Tetragonal Ta2Rh2In from first principles

The starting structure is a guess, made by putting other elements into another crystal's structure, and relaxing or resizing it with learned potentials.

How was it computed?
r2SCAN: meta-GGA DFT (our DFT code), gave the structure
HSE06: hybrid DFT (our DFT code), relaxed for itself

Computing times, on virtual CPUs of a shared Intel Xeon server
Method | k-points | One run
r2SCAN (our DFT code) | 11×11×11 | 1.7 min on 1 CPU
r2SCAN (VASP) | 11×11×11 | not given
r2SCAN+SOC (our DFT code) | 11×11×11 | 2.2 min on 2 CPUs
HSE06 (our DFT code) | 9×9×9 | 58 s on 8 CPUs
One run is the wall time to compute the 5-atom cell from scratch, at fixed geometry with those k-points, plus any analysis of its bands, orbitals and charges, which differs between methods.

The plasma energy is the unscreened one, from the bands' slopes on the Fermi surface, which was sampled on a fine grid of its own, and not on the k-mesh. It is not the plasmon's energy, which is shifted by transitions between bands. Among metals that have been measured, Drude fits to optical data mostly come within 10% of such values for simple and noble metals. They are up to about 40% lower for transition metals and their compounds, and lower still for strongly correlated ones. The mean over directions is a root mean square. Spin-orbit coupling can matter with Ta: in tests on metals with 5d elements, it lowered the plasma energy by 5% typically and 17% at most. The product ρλ of resistivity and mean free path follows from the Fermi surface alone, which was sampled on a fine grid of its own, and not on the k-mesh. It assumes one mean free path λ for all electrons, and gives neither ρ nor λ by itself. The smaller it is, the less resistivity a thin film's or wire's surfaces add. As a guide to real films it is rough: among metals that have been measured, fits to resistivity against thickness match it for some, and are larger for most, at times tenfold. The mean over directions is a harmonic one. Spin-orbit coupling can matter with Ta: in tests on W and Pt, it raised ρλ by 10 to 25%. HSE06 tends to make a metal's bands too wide and its moments too large, so a GGA is often nearer to measurement.

Where are the atoms?
The crystal is tetragonal, I4/mmm (No. 139), with a = 3.136 Å, c = 17.156 Å. Its sites are Rh 4e (0, 0, 0.3903); In 2a (0, 0, 0); Ta 4e (0, 0, 0.1963).

What is known of its stability?
At 0 K, PBEsol in our DFT code finds an imaginary vibration in a supercell of 320 atoms, which may only come from too few k-points.

What does the calculation predict?
Method | Formation energy (eV/atom) | Volume per atom (Å³) | Drude plasma energy (mean over directions), in eV | Resistivity times mean free path, ρλ (mean over directions), in 10⁻¹⁶ Ω m²
r2SCAN | −0.477 | 16.87 | 3.66 | 13.88
HSE06 | −0.613 | 16.80 | n/a | n/a

It has no band gap in r2SCAN, and the states at the Fermi level are mainly Rh d and Ta d. It has none in HSE06 either.